Relaxed crystal structures

Nb2H (C222), relaxed in r2SCAN+rVV10:
{"group": "C222", "cell": {"a": 3.386, "b": 4.8, "c": 4.785}, "sites": [["Nb", "4k", 0.25, 0.25, 0.2644], ["H", "2a", 0, 0, 0]]}

Ca2In (Pnma), relaxed in r2SCAN+rVV10:
{"group": "Pnma", "cell": {"a": 7.183, "b": 5.351, "c": 9.873}, "sites": [["Ca", "4c", 0.0333, 0.25, 0.202], ["Ca", "4c", 0.175, 0.25, 0.5668], ["In", "4c", 0.2254, 0.25, 0.8894]]}

Ca2Mg (Pnma), no spin, relaxed in r2SCAN+rVV10:
{"group": "Pnma", "cell": {"a": 7.169, "b": 5.607, "c": 10.449}, "sites": [["Ca", "4c", 0.0457, 0.25, 0.2152], ["Ca", "4c", 0.1736, 0.25, 0.5685], ["Mg", "4c", 0.1915, 0.25, 0.8981]]}

Ca2In (Pnma), relaxed in PBEsol:
{"group": "Pnma", "cell": {"a": 7.096, "b": 5.308, "c": 9.836}, "sites": [["Ca", "4c", 0.035, 0.25, 0.2035], ["Ca", "4c", 0.1751, 0.25, 0.5663], ["In", "4c", 0.2219, 0.25, 0.889]]}

ScB4 (P4/mbm), relaxed in r2SCAN+rVV10:
{"group": "P4/mbm", "cell": {"a": 6.926, "c": 3.899}, "sites": [["Sc", "4g", 0.1795, 0.6795, 0], ["B", "4e", 0, 0, 0.202], ["B", "4h", 0.4142, 0.9142, 0.5], ["B", "8j", 0.0378, 0.1784, 0.5]]}

Sc3Si5 (P-62m), relaxed in r2SCAN+rVV10:
{"group": "P-62m", "cell": {"a": 6.291, "c": 3.873}, "sites": [["Sc", "3f", 0.3595, 0, 0], ["Si", "2d", "1/3", "2/3", 0.5], ["Si", "3g", 0.7481, 0, 0.5]]}
